Relaxed surfaces of SbCu5Ba4Sm2O14 (P4/mbm)

Miller indices refer to the conventional cell with roughly a = 5.5 Å, c = 24.0 Å. A slab's termination, or an adsorbate's site, needn't be the most stable one. Unless it was free, the lattice is the bulk crystal's, which may come from another functional.

A (001) slab (8 Ba, 10 Cu, 28 O, 2 Sb and 4 Sm atoms), relaxed in r2SCAN with the first 28 atoms held:
52
Lattice="5.5144 0 0 0 5.5144 0 0 0 37.7505" pbc="T T F"
O 0 0 12.253
O 2.757 2.757 12.253
Ba 2.757 0 12.691
Ba 0 2.757 12.691
Cu 0 0 14.745
Cu 2.757 2.757 14.745
O 1.374 1.384 14.897
O 4.131 1.374 14.897
O 1.384 4.141 14.897
O 4.141 4.131 14.897
Sm 2.757 0 16.376
Sm 0 2.757 16.376
O 1.381 1.376 17.869
O 4.138 1.381 17.869
O 1.376 4.133 17.869
O 4.133 4.138 17.869
Cu 0 0 18.045
Cu 2.757 2.757 18.045
Ba 2.757 0 20.022
Ba 0 2.757 20.022
O 0 0 20.503
O 2.757 2.757 20.503
Cu 0 0 22.298
Cu 2.757 2.757 22.298
O 0 0 24.093
O 2.757 2.757 24.093
Ba 2.757 0 24.574
Ba 0 2.757 24.574
Ba 2.757 0 8.016
Ba 0 2.757 8.016
O 0 0 8.274
O 2.757 2.757 8.274
O 1.679 1.078 10.197
O 4.436 1.679 10.197
O 1.078 3.835 10.197
O 3.835 4.436 10.197
Sb 0 0 10.297
Sb 2.757 2.757 10.297
Cu 0 0 26.509
Cu 2.757 2.757 26.509
O 1.379 1.378 26.648
O 4.136 1.379 26.648
O 1.378 4.136 26.648
O 4.136 4.136 26.648
Sm 2.757 0 28.282
Sm 0 2.757 28.282
O 1.379 1.379 29.59
O 4.136 1.379 29.59
O 1.379 4.136 29.59
O 4.136 4.136 29.59
Cu 0 0 29.878
Cu 2.757 2.757 29.878

A (001) slab (8 Ba, 10 Cu, 28 O, 2 Sb and 4 Sm atoms, net moment 0.5 μB), relaxed in r2SCAN with the first 30 atoms held:
52
Lattice="5.5144 0 0 0 5.5144 0 0 0 37.828" pbc="T T F"
Ba 2.757 0 12.452
Ba 0 2.757 12.452
Cu 0 0 14.429
Cu 2.757 2.757 14.429
O 1.381 1.376 14.605
O 4.138 1.381 14.605
O 1.376 4.133 14.605
O 4.133 4.138 14.605
Sm 2.757 0 16.098
Sm 0 2.757 16.098
O 1.374 1.384 17.577
O 4.131 1.374 17.577
O 1.384 4.141 17.577
O 4.141 4.131 17.577
Cu 0 0 17.729
Cu 2.757 2.757 17.729
Ba 2.757 0 19.783
Ba 0 2.757 19.783
O 0 0 20.221
O 2.757 2.757 20.221
Sb 0 0 22.178
O 1.675 1.082 22.178
O 4.432 1.675 22.178
Sb 2.757 2.757 22.178
O 1.082 3.839 22.178
O 3.839 4.432 22.178
O 0 0 24.136
O 2.757 2.757 24.136
Ba 2.757 0 24.574
Ba 0 2.757 24.574
Ba 2.757 0 7.919
Ba 0 2.757 7.919
O 0 0 8.121
O 2.757 2.757 8.121
Cu 0 0 9.955
Cu 2.757 2.757 9.955
O 0 0 11.717
O 2.757 2.757 11.717
Cu 0 0 26.576
Cu 2.757 2.757 26.576
O 1.371 1.386 26.724
O 4.128 1.371 26.724
O 1.386 4.143 26.724
O 4.143 4.128 26.724
Sm 2.757 0 28.334
Sm 0 2.757 28.334
O 1.38 1.377 29.656
O 4.137 1.38 29.656
O 1.377 4.134 29.656
O 4.134 4.137 29.656
Cu 0 0 29.947
Cu 2.757 2.757 29.947

A (100) slab (16 Ba, 20 Cu, 56 O, 4 Sb and 8 Sm atoms), relaxed in r2SCAN:
104
Lattice="5.5144 0 0 0 24.0046 0 0 0 26.8237" pbc="T T F"
O 1.613 0 8.129
O 3.921 4.544 8.184
O 1.64 7.744 8.25
O 1.64 16.261 8.25
O 3.921 19.46 8.184
Ba 2.716 2.301 8.984
Ba 2.716 21.704 8.984
O 5.385 1.927 9.216
O 5.385 22.078 9.216
Sb 0.12 0 9.304
Cu 5.275 4.348 9.349
Sm 2.734 6.088 9.309
Ba 2.805 9.783 9.27
Ba 2.805 14.221 9.27
Sm 2.734 17.917 9.309
Cu 5.275 19.656 9.349
Cu 0.225 7.964 9.379
Cu 0.041 12.002 9.404
Cu 0.225 16.04 9.379
O 0.033 10.209 9.501
O 0.033 13.796 9.501
O 3.805 0 10.259
O 1.37 4.539 10.394
O 4.122 7.604 10.414
O 4.122 16.401 10.414
O 1.37 19.466 10.394
O 4.129 4.594 10.869
O 1.373 7.55 10.896
O 1.373 16.454 10.896
O 4.129 19.41 10.869
O 1.031 0 11.021
Sb 2.766 0 11.999
O 2.735 1.953 11.975
Ba 5.464 2.363 12.018
Cu 2.67 4.355 12.035
Sm 5.511 6.062 12.025
Cu 2.849 7.776 12.045
O 2.826 10.207 11.959
Cu 2.831 12.002 11.975
O 2.826 13.797 11.959
Cu 2.849 16.228 12.045
Sm 5.511 17.942 12.025
Cu 2.67 19.65 12.035
Ba 5.464 21.642 12.018
O 2.735 22.051 11.975
Ba 0.078 9.76 12.093
Ba 0.078 14.244 12.093
O 4.422 0 13.118
O 1.21 4.545 13.301
O 4.319 7.596 13.291
O 4.319 16.409 13.291
O 1.21 19.46 13.301
O 3.967 4.545 13.524
O 1.561 7.597 13.535
O 1.561 16.408 13.535
O 3.967 19.459 13.524
O 1.665 0 13.708
Ba 2.835 9.76 14.733
Ba 2.835 14.244 14.733
Sb 0.009 0 14.827
Ba 2.707 2.363 14.807
Cu 5.427 4.355 14.79
Sm 2.755 6.063 14.799
Cu 0.091 7.777 14.78
Cu 0.091 16.228 14.78
Sm 2.755 17.942 14.799
Cu 5.427 19.649 14.79
Ba 2.707 21.642 14.807
O 5.492 1.953 14.851
O 0.069 10.207 14.867
Cu 0.073 12.002 14.851
O 0.069 13.797 14.867
O 5.492 22.051 14.851
O 3.789 0 15.805
O 4.131 7.551 15.929
O 4.131 16.454 15.929
O 1.372 4.595 15.955
O 1.372 19.41 15.955
O 4.127 4.539 16.43
O 1.365 7.604 16.411
O 1.365 16.401 16.411
O 4.127 19.466 16.43
O 1.048 0 16.567
O 2.79 10.209 17.325
O 2.79 13.795 17.325
Cu 2.982 7.964 17.446
Cu 2.798 12.002 17.422
Cu 2.982 16.041 17.446
Sb 2.877 0 17.522
Cu 2.518 4.349 17.476
Sm 5.492 6.088 17.516
Sm 5.492 17.917 17.516
Cu 2.518 19.656 17.476
O 2.628 1.926 17.61
Ba 0.047 9.783 17.556
Ba 0.047 14.221 17.556
O 2.628 22.078 17.61
Ba 5.473 2.3 17.84
Ba 5.473 21.704 17.84
O 1.164 4.544 18.641
O 4.397 7.743 18.575
O 4.397 16.262 18.575
O 1.164 19.461 18.641
O 4.37 0 18.698

A (101) slab (16 Ba, 20 Cu, 56 O, 4 Sb and 8 Sm atoms), relaxed in r2SCAN:
104
Lattice="5.5144 0 0 0 24.6298 0 0 0 28.5996" pbc="T T F"
O 4.662 16.539 7.885
Cu 0.107 15.154 8.703
Sm 2.866 16.117 9.206
Cu 0.083 17.49 9.214
O 1.684 22.367 9.17
Ba 2.725 20.006 9.653
O 5.341 20.332 9.689
Ba 0.043 7.26 9.868
O 1.33 14.477 9.951
O 4.111 14.453 10.037
O 2.772 8.219 10.074
O 3.929 2.131 10.155
Sb 0.14 22.151 10.266
Cu 2.753 9.922 10.416
O 1.473 17.568 10.484
Ba 2.731 24.485 10.535
O 5.41 24.036 10.596
O 4.112 17.367 10.706
O 1.346 5.228 10.833
O 4.241 5.346 10.848
Ba 5.497 12.157 10.796
O 2.737 11.606 10.937
Cu 2.736 13.909 11.243
Cu 5.302 1.76 11.266
O 3.843 21.932 11.258
Sm 2.845 3.576 11.509
Sm 5.477 15.63 11.711
O 1.067 21.714 11.927
Cu 0.026 4.946 12.032
Cu 2.713 17.314 12.021
O 1.374 1.718 12.349
Ba 2.782 7.02 12.407
Ba 5.487 19.213 12.386
O 0.034 7.631 12.515
O 2.775 19.651 12.475
O 4.151 13.885 12.619
O 1.373 13.895 12.655
O 4.131 1.636 12.764
Cu 0.018 9.359 12.919
Sb 2.785 21.552 12.938
O 1.318 4.54 13.345
O 4.154 4.55 13.266
O 0.003 11.109 13.319
O 1.269 16.841 13.259
O 2.73 23.456 13.338
O 4.045 16.795 13.382
Ba 5.478 23.857 13.438
Ba 2.762 11.448 13.573
Cu 2.68 1.18 13.857
Cu 5.507 13.365 13.925
O 4.451 21.316 14.011
Sm 5.493 2.794 14.292
Sm 2.736 15.048 14.306
O 1.694 21.156 14.587
Cu 2.75 4.477 14.673
Cu 5.437 16.662 14.741
Ba 0.005 6.394 15.025
O 1.287 1.048 15.216
Ba 2.721 18.615 15.16
O 4.026 1.002 15.339
O 2.76 6.733 15.279
O 1.397 13.292 15.332
O 4.076 13.302 15.253
O 5.487 19.017 15.26
Cu 2.775 8.484 15.679
Sb 0.028 20.921 15.659
O 1.374 16.206 15.834
O 4.13 3.947 15.943
O 1.394 3.958 15.979
O 2.791 10.212 16.083
O 0.018 22.821 16.123
Ba 0.025 10.822 16.191
O 4.131 16.125 16.249
Ba 2.73 23.259 16.212
Cu 5.47 0.528 16.577
Cu 2.783 12.897 16.566
O 3.824 20.758 16.671
Sm 2.719 2.212 16.887
Sm 0.087 14.267 17.089
Cu 2.545 16.083 17.332
O 1.086 20.54 17.34
Cu 5.493 3.933 17.355
O 5.494 6.237 17.661
O 1.484 12.496 17.75
Ba 2.74 5.685 17.802
O 4.103 12.614 17.765
O 1.355 0.476 17.892
O 2.652 18.436 18.001
O 4.23 0.274 18.114
Ba 5.488 17.987 18.062
Cu 5.511 7.921 18.182
Sb 2.897 20.321 18.332
O 1.172 15.711 18.443
O 0.015 9.624 18.524
O 1.354 3.389 18.56
O 4.087 3.365 18.647
Ba 2.801 10.583 18.73
O 2.583 22.14 18.908
Ba 5.482 22.466 18.945
Cu 2.84 0.353 19.384
Sm 0.109 1.725 19.392
O 4.441 20.105 19.428
Cu 2.865 2.688 19.895
O 1.904 1.303 20.713
